Relaxed structures from a DFT study of an interstitial N2 molecule in amorphous In-Ga-Zn oxide (In:Ga:Zn = 3:2:1)

They can include metastable forms and reference structures, such as a clean host or a free molecule. Learned potentials proposed many of the starting structures, and made any amorphous part.

A periodic cell (Ga24In36N2O102Zn12), relaxed in r2SCAN:
176
Lattice="12.9798 0 0 0 12.9798 0 0 0 12.9798" pbc="T T T"
O 2.381 3.28 0.036
In 1.622 10.889 0.008
N 11.614 9.973 0.108
O 1.91 6.555 0.184
O 3.683 11.217 0.153
O 4.542 4.973 0.303
In 8.244 7.599 0.531
Ga 10.033 1.111 0.564
In 8.106 3.326 0.562
In 10.967 5.075 0.687
O 0.927 9.043 0.691
O 8.188 1.124 0.822
In 4.569 2.939 0.768
O 4.295 8.575 0.858
Zn 4.065 0.006 1.099
Ga 0.95 3.743 1.12
O 8.954 5.491 1.102
O 10.186 2.879 1.24
O 12.121 6.825 1.195
O 11.121 12.816 1.263
In 9.758 10.943 1.446
In 0.221 0.408 1.508
Ga 5.734 5.792 1.535
Zn 2.819 7.562 1.589
Ga 4.675 10.162 1.675
O 0.76 11.401 1.837
O 9.277 8.75 1.942
O 0.078 2.376 2.025
O 2.409 0.442 2.106
O 6.77 4.153 2.056
O 5.381 11.875 2.073
O 5.394 1.497 2.17
In 7.081 0.192 2.385
O 1.527 4.854 2.512
O 4.277 6.364 2.614
O 6.967 6.81 2.63
In 0.09 9.447 2.669
O 3.996 3.507 2.769
O 8.404 11.624 2.836
O 11.441 4.817 2.903
O 3.2 10.42 2.928
O 11.167 10.423 2.918
In 0.052 6.248 3.073
O 1.573 7.818 3.082
In 11.32 2.766 3.16
In 8.266 5.239 3.238
O 5.823 9.584 3.173
Ga 3.19 5.041 3.33
Ga 1.782 11.881 3.445
In 3.361 1.668 3.514
Zn 6.114 2.896 3.568
Ga 10.089 8.251 3.568
O 10.38 0.924 3.8
O 0.154 0.083 3.884
In 5.632 7.656 3.94
O 11.923 7.981 3.866
O 7.45 1.385 4.19
In 7.572 10.241 4.211
In 4.628 11.408 4.171
In 11.287 12.02 4.185
O 9.496 6.565 4.324
O 9.331 3.659 4.378
O 0.924 10.457 4.378
In 2.499 9.078 4.638
O 3.038 12.78 4.604
Ga 9.124 1.797 4.78
O 1.873 2.44 4.85
O 6.636 4.353 4.901
Zn 10.919 5.216 4.877
O 9.226 9.234 4.89
O 6.449 11.855 4.932
O 4.843 1.885 5.032
O 3.932 7.631 4.967
Ga 0.42 1.383 5.171
O 3.211 4.944 5.179
O 12.934 5.596 5.215
O 12.07 2.645 5.279
O 6.628 8.522 5.642
Zn 12.688 7.54 5.726
O 3.905 10.316 5.784
In 6.365 0.614 6.049
In 4.963 3.738 6.149
In 1.342 4.14 6.089
Zn 8.476 7.77 6.08
O 1.491 8.048 6.233
O 11.139 11.5 6.171
Zn 3.07 1.112 6.3
In 8.254 4.133 6.397
O 9.379 1.93 6.615
In 3.348 6.646 6.627
O 1.028 0.627 6.797
O 10.435 4.757 6.79
O 11.114 7.766 6.843
O 7.849 6.128 6.915
O 6.593 2.443 7.029
O 3.291 2.919 7.171
O 4.48 0.045 7.294
Ga 5.817 8.735 7.291
Ga 4.274 11.177 7.334
O 7.814 12.594 7.32
In 11.267 2.85 7.379
In 10.647 9.756 7.541
In 12.572 12.228 7.529
Zn 1.543 9.323 7.619
O 4.998 5.259 7.701
O 2.057 5.46 7.692
O 8.571 9.272 7.679
O 0.357 3.154 7.79
O 4.07 8.239 7.782
Ga 9.487 0.306 7.917
Ga 10.863 6.242 7.855
O 5.932 10.501 7.887
O 12.774 10.207 8.083
O 11.313 0.827 8.178
O 2.762 10.707 8.301
Ga 7.81 10.957 8.256
Ga 6.666 5.884 8.357
O 7.939 4.006 8.554
O 9.76 11.518 8.629
O 6.478 7.745 8.708
Ga 0.991 1.72 8.757
Ga 7.223 2.309 8.768
In 3.156 4.072 8.911
O 12.181 5.837 9.044
Zn 4.337 0.917 9.064
Zn 0.995 6.409 9.075
O 9.637 6.641 9.193
O 8.688 1.277 9.344
O 1.569 8.22 9.316
O 0.788 12.831 9.302
O 2.696 1.948 9.544
O 10.752 3.382 9.533
In 8.252 8.264 9.666
O 10.738 8.999 9.743
Ga 2.162 11.668 9.725
O 5.887 1.689 9.803
In 3.61 8.398 9.796
O 7.878 10.351 10.119
In 9.082 4.872 10.2
O 7.155 5.791 10.208
In 12.829 9.505 10.156
O 1.508 4.919 10.333
O 3.674 12.468 10.35
O 0.26 2.148 10.547
Ga 9.794 2.123 10.531
In 12.453 4.263 10.639
Zn 9.978 10.86 10.555
O 4.156 4.168 10.668
Ga 10.76 7.29 10.781
O 11.84 11.267 10.866
In 12.398 0.217 11.04
O 4.771 9.619 10.99
O 1.616 10.437 10.962
O 4.276 6.998 11.21
O 12.546 7.718 11.297
O 8.811 3.304 11.541
In 5.833 5.014 11.523
O 10.758 5.503 11.482
Ga 4.597 11.374 11.509
In 2.279 1.698 11.622
O 9.073 7.76 11.562
O 10.616 1.058 11.746
Zn 6.019 1.225 11.668
In 2.858 5.295 11.916
Ga 7.435 10.77 11.906
O 6.217 12.178 11.858
Ga 5.3 8.214 12.316
O 6.299 3.057 12.449
O 1.019 0.113 12.465
O 4.146 1.22 12.524
O 9.131 11.165 12.457
O 12.712 4.254 12.824
O 6.823 9.28 12.812
O 6.423 6.66 12.937
Ga 0.339 7.433 12.939
N 11.063 9.039 12.905

A periodic cell (Ga24In36N2O102Zn12), relaxed in HSE06:
176
Lattice="12.9798 0 0 0 12.9798 0 0 0 12.9798" pbc="T T T"
O 2.369 3.29 0.028
In 1.626 10.887 0.023
O 1.92 6.594 0.145
N 11.635 10.023 0.076
O 3.672 11.229 0.167
O 4.544 4.97 0.309
In 8.264 7.594 0.486
Ga 10.034 1.118 0.55
In 8.105 3.323 0.55
In 10.97 5.072 0.684
O 0.902 9.06 0.705
O 8.192 1.13 0.819
In 4.576 2.945 0.775
O 4.299 8.595 0.871
Zn 4.054 0.016 1.118
Ga 0.939 3.737 1.121
O 8.964 5.496 1.094
O 10.176 2.879 1.238
O 12.129 6.808 1.18
O 11.122 12.831 1.248
In 0.216 0.406 1.514
In 9.742 10.946 1.453
Ga 5.739 5.785 1.554
Zn 2.826 7.547 1.592
Ga 4.654 10.174 1.705
O 0.771 11.415 1.838
O 9.286 8.732 1.909
O 0.072 2.367 2.021
O 2.407 0.458 2.127
O 6.788 4.146 2.058
O 5.366 11.879 2.103
O 5.402 1.504 2.162
In 7.072 0.199 2.362
O 1.53 4.869 2.491
O 4.266 6.353 2.615
O 6.943 6.776 2.687
In 0.081 9.457 2.673
O 3.981 3.495 2.765
O 8.356 11.61 2.801
O 11.464 4.799 2.889
O 11.168 10.459 2.902
O 3.196 10.427 2.952
In 11.316 2.755 3.149
In 0.051 6.252 3.058
O 1.56 7.826 3.078
In 8.281 5.232 3.219
O 5.809 9.578 3.189
Ga 3.185 5.03 3.333
In 3.354 1.674 3.533
Ga 10.068 8.22 3.542
Ga 1.78 11.887 3.452
Zn 6.126 2.88 3.578
O 10.387 0.913 3.812
O 11.909 7.985 3.838
O 0.159 0.087 3.894
In 5.617 7.658 3.958
O 7.453 1.351 4.186
In 7.549 10.25 4.193
In 4.612 11.407 4.198
In 11.312 12.02 4.197
O 9.512 6.539 4.294
O 9.329 3.651 4.355
O 0.921 10.455 4.364
In 2.483 9.074 4.645
O 3.036 12.784 4.606
Ga 9.122 1.795 4.767
O 9.175 9.206 4.835
O 1.873 2.446 4.872
O 6.645 4.307 4.931
Zn 10.934 5.199 4.862
O 4.841 1.877 5.034
O 3.911 7.627 4.966
O 6.427 11.828 4.966
Ga 0.42 1.391 5.18
O 3.213 4.939 5.182
O 12.95 5.599 5.199
O 12.06 2.637 5.265
Zn 12.693 7.543 5.706
O 6.6 8.5 5.663
O 3.869 10.321 5.797
In 6.363 0.605 6.047
In 1.355 4.155 6.089
Zn 8.453 7.776 6.075
In 4.979 3.719 6.17
O 1.49 8.06 6.244
O 11.182 11.464 6.163
Zn 3.068 1.106 6.313
In 8.268 4.128 6.393
O 9.364 1.956 6.599
In 3.37 6.641 6.632
O 1.018 0.618 6.794
O 10.458 4.757 6.784
O 11.133 7.771 6.848
O 7.868 6.114 6.91
O 6.572 2.408 7.045
O 3.316 2.915 7.196
O 4.472 0.029 7.306
Ga 5.834 8.722 7.324
Ga 4.275 11.163 7.347
O 7.819 12.596 7.311
In 11.27 2.849 7.359
In 12.569 12.232 7.535
Zn 1.545 9.317 7.648
In 10.669 9.756 7.55
O 5.02 5.266 7.682
O 2.075 5.461 7.695
O 8.594 9.286 7.661
O 0.361 3.142 7.766
Ga 10.872 6.243 7.849
O 4.099 8.205 7.814
Ga 9.479 0.316 7.91
O 5.939 10.493 7.891
O 11.301 0.832 8.123
O 12.783 10.221 8.104
Ga 7.822 10.96 8.238
O 2.777 10.695 8.334
Ga 6.686 5.878 8.354
O 7.951 3.99 8.535
O 9.763 11.526 8.604
O 6.537 7.737 8.718
Ga 0.988 1.731 8.772
Ga 7.223 2.303 8.767
In 3.152 4.07 8.917
Zn 4.336 0.916 9.072
O 12.176 5.867 9.065
Zn 1.002 6.406 9.083
O 9.639 6.626 9.184
O 8.696 1.283 9.339
O 1.583 8.22 9.345
O 0.787 12.844 9.3
O 10.763 3.381 9.527
O 2.689 1.958 9.565
In 8.305 8.286 9.648
O 10.735 8.995 9.723
Ga 2.153 11.672 9.733
O 5.893 1.682 9.806
In 3.613 8.385 9.813
O 7.896 10.362 10.106
In 9.08 4.865 10.19
O 7.147 5.737 10.203
In 12.813 9.524 10.164
O 1.5 4.913 10.342
O 3.658 12.472 10.367
O 0.251 2.148 10.545
Ga 9.802 2.13 10.523
Zn 9.967 10.888 10.541
In 12.449 4.264 10.645
O 4.15 4.211 10.658
Ga 10.78 7.266 10.757
O 11.824 11.296 10.826
O 4.734 9.624 11.008
O 1.572 10.472 10.982
In 12.408 0.222 11.057
O 4.297 7.006 11.224
O 12.533 7.751 11.306
O 8.818 3.305 11.535
In 5.821 5.031 11.534
O 10.762 5.49 11.473
O 9.096 7.745 11.537
Ga 4.583 11.377 11.521
In 2.274 1.703 11.634
O 10.621 1.064 11.734
Zn 6.004 1.233 11.67
In 2.85 5.287 11.925
Ga 7.434 10.767 11.892
O 6.207 12.164 11.862
Ga 5.298 8.22 12.331
O 1.013 0.136 12.474
O 4.137 1.237 12.54
O 6.297 3.074 12.453
O 9.118 11.165 12.468
O 12.701 4.241 12.826
O 6.844 9.255 12.765
Ga 0.337 7.452 12.939
N 11.062 9.107 12.893
O 6.429 6.657 12.967
